Relaxed surfaces of TaV (Cmmm)

Miller indices refer to the conventional cell with roughly a = 3.1 Å, b = 4.5 Å, c = 4.4 Å. A slab's termination, or an adsorbate's site, needn't be the most stable one. Unless it was free, the lattice is the bulk crystal's, which may come from another functional.

A (111) slab (10 Ta and 10 V atoms), relaxed in r2SCAN:
20
Lattice="5.2144 0 0 -1.0091 5.5152 0 0 0 23.8869" pbc="T T F"
Ta -0.478 2.653 7.526
Ta -0.982 5.411 7.526
V 2.257 1.429 7.627
V 1.753 4.186 7.627
Ta 3.767 0.68 9.711
V 0.864 2.05 9.709
Ta 3.263 3.437 9.711
V 0.359 4.808 9.709
Ta 2.264 1.368 11.943
V 4.619 2.747 11.943
Ta 1.759 4.126 11.943
V 4.114 5.505 11.943
V 3.664 0.686 14.178
Ta 0.761 2.057 14.176
V 3.159 3.444 14.178
Ta 0.256 4.814 14.176
V 2.271 1.308 16.26
V 1.766 4.066 16.26
Ta 5.006 0.084 16.361
Ta 4.501 2.841 16.361

A (010) slab (10 Ta and 10 V atoms), relaxed in r2SCAN:
20
Lattice="4.4156 0 0 0 6.4153 0 0 0 24.0236" pbc="T T F"
Ta 0 0.039 7.48
Ta 0 3.247 7.48
V 2.208 1.641 7.674
V 2.208 4.849 7.674
V 2.208 0.045 9.74
Ta 0 1.649 9.726
V 2.208 3.252 9.74
Ta 0 4.856 9.726
Ta 0 0.052 12.012
V 2.208 1.656 12.012
Ta 0 3.26 12.012
V 2.208 4.863 12.012
V 2.208 0.059 14.284
Ta 0 1.663 14.297
V 2.208 3.267 14.284
Ta 0 4.871 14.297
V 2.208 1.671 16.35
V 2.208 4.878 16.35
Ta 0 0.065 16.544
Ta 0 3.273 16.544

A (011) slab (14 Ta and 14 V atoms), relaxed in r2SCAN:
28
Lattice="6.4153 0 0 3.2597 6.3488 0 0 0 24.4182" pbc="T T F"
Ta 4.851 4.675 7.577
Ta 8.058 4.675 7.577
V 1.549 1.894 7.664
V 4.757 1.894 7.664
Ta 3.206 0.027 8.986
Ta 6.414 0.027 8.986
V 3.219 3.269 9.105
V 6.427 3.269 9.105
Ta 1.615 1.626 10.625
Ta 4.823 1.626 10.625
V 4.85 4.837 10.588
V 8.058 4.837 10.588
V 3.234 0.103 12.209
V 6.441 0.103 12.209
Ta 3.26 3.278 12.209
Ta 6.467 3.278 12.209
V 1.669 1.718 13.83
V 4.877 1.718 13.83
Ta 4.904 4.93 13.793
Ta 8.112 4.93 13.793
V 3.3 3.286 15.313
V 6.508 3.286 15.313
Ta 3.261 0.18 15.432
Ta 6.469 0.18 15.432
Ta 1.669 1.88 16.841
Ta 4.876 1.88 16.841
V 4.97 4.662 16.754
V 8.178 4.662 16.754

A (001) slab (6 Ta and 6 V atoms), relaxed in r2SCAN with the first 4 atoms held:
12
Lattice="2.7734 0 0 0.8762 5.276 0 0 0 25.939" pbc="T T F"
V 0.912 1.319 11.866
V 2.737 3.957 11.866
Ta 0 0 14.073
Ta 1.825 2.638 14.073
V 0.912 1.319 7.501
V 2.737 3.957 7.501
Ta 0 0 9.644
Ta 1.825 2.638 9.644
V 0.912 1.319 16.264
V 2.737 3.957 16.264
Ta 0 0 18.345
Ta 1.825 2.638 18.345

A (332) slab (28 Ta and 28 V atoms), relaxed in r2SCAN:
56
Lattice="2.7734 0 0 -1.0211 28.5176 0 0 0 26.3369" pbc="T T F"
V 0.954 10.424 7.933
Ta 0.102 27.902 7.941
V 1.813 25.202 8.196
Ta 0.049 8.005 8.278
Ta 0.877 22.672 8.432
V 0.017 20.045 8.836
V 1.934 5.432 8.88
Ta 1.81 17.531 9.023
Ta 0.977 2.919 9.192
V 0.972 14.852 9.413
Ta -0.053 12.228 9.64
V 0.017 0.587 9.884
V 1.881 9.663 10.151
Ta 0.894 26.632 10.189
V -0.037 24.094 10.455
Ta 0.982 7.131 10.688
Ta 1.832 21.58 10.773
V 0.912 18.988 11.046
V 0.051 4.592 11.169
Ta 0.013 16.442 11.335
V 1.876 13.846 11.638
Ta 1.886 2.149 11.756
Ta 0.955 11.3 12.093
V -0.022 28.121 12.319
Ta 1.825 25.598 12.584
V 0.049 8.774 12.654
V 0.916 23.067 12.892
Ta 1.896 6.255 13.166
Ta -0.001 20.514 13.166
V 1.855 17.961 13.441
V 0.97 3.737 13.678
Ta 0.946 15.431 13.748
V 0.02 12.908 14.012
Ta 0.063 1.211 14.239
Ta 1.906 10.362 14.575
V 0.895 27.183 14.694
Ta -0.016 24.587 14.997
V 0.967 7.92 15.162
V 1.859 22.041 15.286
Ta 0.036 5.38 15.644
Ta 0.939 19.449 15.559
V 0.035 16.935 15.877
Ta 1.878 14.397 16.143
V 1.911 2.848 16.18
V 1.003 11.924 16.447
Ta 1.072 0.283 16.691
V 1.799 26.177 16.92
Ta 0.041 9.593 17.139
Ta 0.961 23.498 17.309
V 1.858 7.08 17.451
V -0.02 20.984 17.496
Ta 1.895 18.356 17.9
Ta 0.97 4.506 18.053
V 0.959 15.827 18.136
V 0.065 2.087 18.398
Ta -0.104 13.125 18.39

A (223) slab (22 Ta and 22 V atoms), relaxed in r2SCAN with the first 16 atoms held:
44
Lattice="5.6067 0 0 -2.7912 11.8022 0 0 0 25.1525" pbc="T T F"
Ta -0.926 6.767 10.867
Ta 1.877 6.767 10.867
V 0.006 4.249 11.356
V 2.809 4.249 11.356
Ta 0.938 1.731 11.844
Ta 3.742 1.731 11.844
V -0.92 11.016 12.332
V 1.883 11.016 12.332
Ta 0.012 8.498 12.82
Ta 2.815 8.498 12.82
V 0.945 5.98 13.309
V 3.748 5.98 13.309
Ta 1.877 3.463 13.797
Ta 4.68 3.463 13.797
V 0.006 0.945 14.285
V 2.809 0.945 14.285
V 0.899 0.869 7.681
V 3.703 0.869 7.681
Ta -0.999 10.092 8.016
Ta 1.805 10.092 8.016
V 0.074 7.651 8.57
V 2.877 7.651 8.57
Ta 0.838 4.979 8.976
Ta 3.641 4.979 8.976
V 1.908 2.594 9.468
V 4.712 2.594 9.468
Ta 0.011 11.78 9.918
Ta 2.814 11.78 9.918
V -1.852 9.3 10.369
V 0.951 9.3 10.369
Ta -1.851 10.268 14.736
Ta 0.952 10.268 14.736
V -0.914 7.695 15.23
V 1.89 7.695 15.23
Ta -0.021 5.233 15.749
Ta 2.782 5.233 15.749
V 0.902 2.553 16.115
V 3.706 2.553 16.115
Ta 1.944 0.175 16.648
Ta 4.747 0.175 16.648
V -0.064 9.38 17.028
V 2.739 9.38 17.028
Ta 1.062 7.02 17.508
Ta 3.866 7.02 17.508

A (311) slab (22 Ta and 22 V atoms), relaxed in r2SCAN:
44
Lattice="7.0464 0 0 1.8384 9.0721 0 0 0 25.0074" pbc="T T F"
Ta 7.07 4.159 7.648
Ta 4.466 8.695 7.648
V 4.904 2.014 7.717
V 2.3 6.55 7.717
Ta 7.04 0.036 8.414
Ta 4.436 4.572 8.414
V 2.221 2.193 8.519
V 6.664 6.729 8.519
Ta 4.439 0.197 9.488
V 6.612 2.536 9.496
Ta 1.835 4.733 9.488
V 4.008 7.072 9.496
V 4.06 2.746 10.446
V 8.503 7.282 10.446
Ta 1.815 0.468 10.462
Ta 6.258 5.004 10.462
Ta 6.272 0.724 11.484
V 1.471 2.968 11.53
Ta 3.668 5.26 11.484
V 5.913 7.504 11.53
Ta 3.677 0.951 12.504
V 5.898 3.219 12.504
Ta 8.119 5.487 12.504
V 3.294 7.755 12.504
Ta 1.082 1.177 13.523
V 3.278 3.469 13.478
Ta 5.524 5.713 13.523
V 7.721 8.005 13.478
Ta 5.538 1.434 14.546
Ta 2.934 5.97 14.546
V 7.736 3.691 14.562
V 5.132 8.227 14.562
Ta 2.915 1.705 15.519
V 5.184 3.901 15.511
Ta 7.357 6.241 15.519
V 2.58 8.437 15.511
V 2.528 4.245 16.488
V 6.97 8.781 16.488
Ta 7.36 1.866 16.593
Ta 4.756 6.402 16.593
V 6.892 4.424 17.29
V 4.288 8.96 17.29
Ta 4.726 2.278 17.359
Ta 2.122 6.814 17.359

A (121) slab (26 Ta and 26 V atoms), relaxed in r2SCAN:
52
Lattice="7.1367 0 0 2.5338 10.6172 0 0 0 25.1325" pbc="T T F"
Ta 3.314 3.922 7.635
Ta 4.581 9.231 7.635
V 3.026 1.246 7.753
V 4.293 6.554 7.753
Ta 5.579 2.357 8.284
Ta 6.846 7.666 8.284
V 6.371 5 8.483
V 7.638 10.308 8.483
Ta 0.687 0.738 9.117
Ta 1.954 6.047 9.117
V 1.423 3.391 9.264
V 2.69 8.699 9.264
V 3.591 1.968 10.037
Ta 4.195 4.591 10.044
V 4.858 7.276 10.037
Ta 5.462 9.9 10.044
Ta 6.419 3.053 10.816
Ta 7.686 8.362 10.816
V 5.771 0.442 10.872
V 7.038 5.751 10.872
Ta 1.486 1.566 11.719
Ta 2.752 6.875 11.719
V 2.121 4.22 11.754
V 3.388 9.529 11.754
Ta 3.677 0.044 12.566
V 4.31 2.699 12.566
Ta 4.944 5.353 12.566
V 5.577 8.007 12.566
V 6.5 1.177 13.378
Ta 7.135 3.831 13.414
V 7.767 6.486 13.378
Ta 8.402 9.14 13.414
Ta 2.201 2.344 14.316
V 2.85 4.955 14.261
Ta 3.468 7.653 14.316
V 4.117 10.264 14.261
Ta 4.426 0.806 15.089
V 5.03 3.43 15.095
Ta 5.693 6.115 15.089
V 6.297 8.738 15.095
V 7.198 2.007 15.868
V 8.465 7.315 15.868
Ta 7.934 4.659 16.016
Ta 9.201 9.968 16.016
V 2.25 0.398 16.649
V 3.516 5.706 16.649
Ta 3.042 3.04 16.848
Ta 4.309 8.349 16.848
V 5.595 4.152 17.379
V 6.862 9.46 17.379
Ta 5.307 1.475 17.498
Ta 6.574 6.784 17.498

A (332) slab (14 Ta and 14 V atoms, net moment 1.3 μB), relaxed in r2SCAN with the first 10 atoms held:
28
Lattice="2.7734 0 0 0.8762 14.2588 0 0 0 25.9284" pbc="T T F"
V 2.81 4.689 11.126
Ta 1.897 2.15 11.535
V 1.861 13.87 11.943
Ta 0.949 11.331 12.352
V 2.81 8.791 12.76
Ta 1.897 6.252 13.168
V 0.985 3.713 13.577
Ta 0.072 1.174 13.985
V 2.81 12.894 14.394
Ta 1.897 10.354 14.802
Ta 1.985 13.474 7.667
V 0.943 10.784 8.019
Ta 2.776 8.249 8.339
V 1.914 5.617 8.853
Ta 0.954 3.093 9.094
V 2.802 0.598 9.558
Ta 2.8 12.323 9.93
V 1.859 9.75 10.296
Ta 0.965 7.238 10.719
V 0.988 7.848 15.205
Ta 2.833 5.276 15.593
V 1.926 2.743 16.02
Ta 1.087 0.206 16.428
V 0.944 11.929 16.708
Ta 2.864 9.354 17.189
V 1.884 6.88 17.46
Ta 0.979 4.311 17.976
V 2.841 1.9 18.22

A (133) slab (22 Ta and 22 V atoms), relaxed in r2SCAN:
44
Lattice="5.3482 0 0 -1.3631 12.0565 0 0 0 24.9203" pbc="T T F"
Ta 2.293 0.921 7.652
V 3.347 4.162 7.708
Ta 4.286 6.949 7.652
V -0.009 10.19 7.708
Ta 4.823 1.819 8.425
Ta 1.468 7.847 8.425
V 0.488 5.008 8.539
V 2.48 11.036 8.539
Ta 1.978 2.79 9.472
V 3.008 5.838 9.512
Ta 3.971 8.818 9.472
V -0.347 11.866 9.512
V 3.444 0.738 10.426
Ta 4.441 3.709 10.43
V 0.089 6.766 10.426
Ta 1.085 9.737 10.43
V 0.515 1.646 11.487
Ta 1.528 4.659 11.472
V 2.507 7.674 11.487
Ta 3.52 10.687 11.472
V 2.989 2.574 12.46
Ta 3.985 5.588 12.46
V -0.367 8.602 12.46
Ta 0.629 11.616 12.46
Ta 4.45 0.489 13.448
V 0.115 3.501 13.433
Ta 1.094 6.517 13.448
V 2.107 9.53 13.433
Ta 1.537 1.438 14.49
V 2.533 4.41 14.494
Ta 3.529 7.467 14.49
V -0.822 10.438 14.494
Ta 3.999 2.357 15.448
V -0.386 5.338 15.408
Ta 0.644 8.385 15.448
V 1.606 11.366 15.408
V 0.142 0.139 16.381
V 2.134 6.168 16.381
Ta 1.154 3.328 16.496
Ta 3.147 9.357 16.496
V 2.631 0.985 17.212
V -0.725 7.013 17.212
Ta 3.684 4.226 17.268
Ta 0.329 10.255 17.268

A (110) slab (12 Ta and 12 V atoms, net moment 1.3 μB), relaxed in r2SCAN:
24
Lattice="2.7734 0 0 0 8.8312 0 0 0 30.7279" pbc="T T F"
V 0.065 6.623 7.788
Ta 1.919 0.008 8.834
Ta 1.919 4.408 8.834
V 0.989 6.623 10.108
V 1.047 2.208 10.178
Ta 0.086 4.423 11.41
Ta 0.086 8.824 11.41
V 1.954 2.208 12.75
V 1.922 6.623 12.734
Ta 1.017 4.424 14.042
Ta 1.017 8.823 14.042
V 0.109 2.208 15.355
V 0.109 6.623 15.373
Ta 1.974 0.009 16.685
Ta 1.974 4.407 16.685
V 1.069 2.208 17.994
V 1.037 6.623 17.978
Ta 0.132 0.007 19.318
Ta 0.132 4.408 19.318
V 2.002 2.208 20.62
V 1.944 6.623 20.55
Ta 1.072 4.423 21.894
Ta 1.072 8.823 21.894
V 0.152 2.208 22.94

A (131) slab (16 Ta and 16 V atoms), relaxed in r2SCAN:
32
Lattice="5.3482 0 0 -0.4544 9.2453 0 0 0 24.047" pbc="T T F"
Ta 2.305 0.394 7.579
Ta 4.752 5.016 7.579
V 1.072 2.912 7.698
V 3.519 7.534 7.698
Ta 4.912 0.778 8.672
Ta 2.011 5.401 8.672
V 3.519 3.111 8.874
V 0.618 7.734 8.874
Ta 1.997 1.219 10.072
V 0.529 3.572 10.051
Ta 4.444 5.842 10.072
V 2.976 8.195 10.051
Ta 4.447 1.613 11.353
V 2.986 3.942 11.4
Ta 1.545 6.236 11.353
V 0.085 8.565 11.4
V 0.09 4.324 12.647
V 2.537 8.947 12.647
Ta 1.531 2.03 12.694
Ta 3.978 6.653 12.694
V 0.101 0.071 13.996
Ta 3.981 2.424 13.975
V 2.548 4.694 13.996
Ta 1.08 7.047 13.975
V 2.458 0.532 15.173
V 4.905 5.155 15.173
Ta 1.066 2.865 15.374
Ta 3.513 7.488 15.374
V 4.905 0.732 16.349
V 2.004 5.354 16.349
Ta 3.672 3.25 16.468
Ta 0.771 7.873 16.468

A (151) slab (24 Ta and 24 V atoms), relaxed in r2SCAN:
48
Lattice="6.9355 0 0 1.1479 10.8549 0 0 0 24.3407" pbc="T T F"
Ta 2.506 4.361 7.581
Ta 3.08 9.789 7.581
V 2.231 1.635 7.763
V 2.804 7.063 7.763
Ta 6.587 0.912 8.305
Ta 7.161 6.34 8.305
V 7.028 3.645 8.48
V 7.602 9.072 8.48
Ta 4.38 3.043 9.117
Ta 4.954 8.471 9.117
V 4.099 0.318 9.221
V 4.673 5.746 9.221
V 1.865 2.53 10.05
V 2.439 7.957 10.05
Ta 2.118 5.226 10.061
Ta 2.692 10.654 10.061
Ta 6.233 1.935 10.857
V 6.533 4.666 10.882
Ta 6.807 7.362 10.857
V 7.107 10.093 10.882
V 3.703 1.372 11.75
Ta 4.014 4.063 11.738
V 4.277 6.799 11.75
Ta 4.588 9.49 11.738
Ta 1.169 0.785 12.603
V 1.481 3.476 12.591
Ta 1.743 6.213 12.603
V 2.055 8.903 12.591
V 5.586 0.182 13.459
Ta 5.887 2.913 13.484
V 6.16 5.609 13.459
Ta 6.46 8.34 13.484
V 3.319 2.318 14.291
Ta 3.64 5.049 14.28
V 3.893 7.745 14.291
Ta 4.214 10.476 14.28
V 1.085 4.529 15.12
V 1.659 9.957 15.12
Ta 0.804 1.805 15.224
Ta 1.377 7.232 15.224
V 5.091 1.203 15.861
V 5.665 6.63 15.861
Ta 5.532 3.936 16.035
Ta 6.106 9.363 16.035
V 2.953 3.213 16.578
V 3.527 8.64 16.578
Ta 2.678 0.487 16.76
Ta 3.252 5.914 16.76

A (112) slab (16 Ta and 16 V atoms), relaxed in r2SCAN:
32
Lattice="2.7734 0 0 -1.0211 13.7599 0 0 0 28.4447" pbc="T T F"
Ta 1.574 13.75 7.668
V 0.927 2.321 8.495
V 1.763 9.043 8.495
Ta -0.049 11.697 9.121
Ta 1.78 4.872 9.181
V 1.828 0.358 10.033
V -0.018 7.197 10.098
Ta 0.887 9.689 10.82
Ta -0.021 2.853 10.857
V 0.892 5.274 11.651
V 1.764 12.136 11.656
Ta 0.944 0.804 12.533
Ta 1.821 7.697 12.573
V 1.853 3.253 13.382
V -0.042 10.135 13.359
Ta 0.002 5.672 14.244
Ta 0.872 12.541 14.203
V 0.042 1.2 15.065
V 0.916 8.078 15.087
Ta 0.951 3.649 15.914
Ta 1.826 10.517 15.874
V 1.884 6.077 16.791
V -0.018 12.94 16.795
Ta 1.916 1.6 17.589
Ta -0.013 8.524 17.626
V 0.892 11.017 18.348
V 0.067 4.096 18.414
Ta 0.923 6.516 19.325
Ta -0.906 13.342 19.266
V 0.969 2.133 19.952
V 1.885 9.17 19.952
Ta 2.074 4.464 20.779

A (313) slab (26 Ta and 26 V atoms), relaxed in r2SCAN:
52
Lattice="7.0464 0 0 -1.5312 10.8075 0 0 0 25.0813" pbc="T T F"
Ta 1.776 4.704 7.639
Ta 1.011 10.108 7.639
V 2.17 2.015 7.681
V 1.404 7.419 7.681
Ta 6.242 5.345 8.316
Ta 5.477 10.748 8.316
V -0.328 2.701 8.412
V -1.094 8.105 8.412
Ta 4.42 0.573 9.162
Ta 3.654 5.977 9.162
V 4.025 3.353 9.251
V 3.259 8.756 9.251
Ta 1.818 1.126 10.037
V 1.45 3.888 10.021
Ta 1.052 6.53 10.037
V 0.685 9.292 10.021
Ta 6.256 1.745 10.842
V 5.898 4.459 10.797
Ta 5.49 7.149 10.842
V 5.132 9.863 10.797
Ta 3.671 2.358 11.726
V 3.295 5.052 11.676
Ta 2.905 7.762 11.726
V 2.53 10.456 11.676
V 1.456 0.291 12.541
Ta 1.073 2.993 12.541
V 0.69 5.694 12.541
Ta 0.307 8.396 12.541
V 5.896 0.933 13.405
Ta 5.521 3.627 13.355
V 5.131 6.337 13.405
Ta 4.755 9.031 13.355
Ta 2.936 4.24 14.239
Ta 2.17 9.644 14.239
V 3.294 1.526 14.285
V 2.529 6.93 14.285
Ta 0.328 4.859 15.044
Ta -0.438 10.263 15.044
V 0.695 2.097 15.061
V -0.07 7.501 15.061
V 5.167 2.633 15.83
V 4.401 8.036 15.83
Ta 5.538 0.009 15.92
Ta 4.772 5.412 15.92
V 2.474 3.284 16.669
V 1.708 8.688 16.669
Ta 2.95 0.64 16.765
Ta 2.184 6.044 16.765
Ta 0.369 1.281 17.442
V -0.024 3.97 17.401
Ta -0.396 6.684 17.442
V -0.79 9.374 17.401

A (113) slab (18 Ta and 18 V atoms), relaxed in r2SCAN:
36
Lattice="5.6067 0 0 -2.7912 8.9888 0 0 0 25.1563" pbc="T T F"
V -0.027 4.688 7.634
V 2.776 4.688 7.634
Ta -0.199 8.875 7.665
Ta 2.605 8.875 7.665
Ta 0.951 2.213 8.694
Ta 3.754 2.213 8.694
V -1.826 6.804 8.83
V 0.977 6.804 8.83
V 1.846 0.068 10.035
V 4.65 0.068 10.035
Ta -0.939 4.508 10.03
Ta 1.864 4.508 10.03
V -0.004 2.306 11.286
V 2.799 2.306 11.286
Ta -0.008 6.812 11.34
Ta 2.796 6.812 11.34
Ta 0.938 0.104 12.578
Ta 3.742 0.104 12.578
V 0.945 4.599 12.578
V 3.748 4.599 12.578
Ta 1.897 2.385 13.816
Ta 4.7 2.385 13.816
V -0.91 6.891 13.87
V 1.893 6.891 13.87
V 0.031 0.14 15.122
V 2.834 0.14 15.122
Ta 0.025 4.689 15.127
Ta 2.828 4.689 15.127
V 0.912 2.393 16.326
V 3.715 2.393 16.326
Ta -1.865 6.984 16.462
Ta 0.938 6.984 16.462
Ta 2.088 0.322 17.491
Ta 4.891 0.322 17.491
V -0.887 4.509 17.522
V 1.916 4.509 17.522
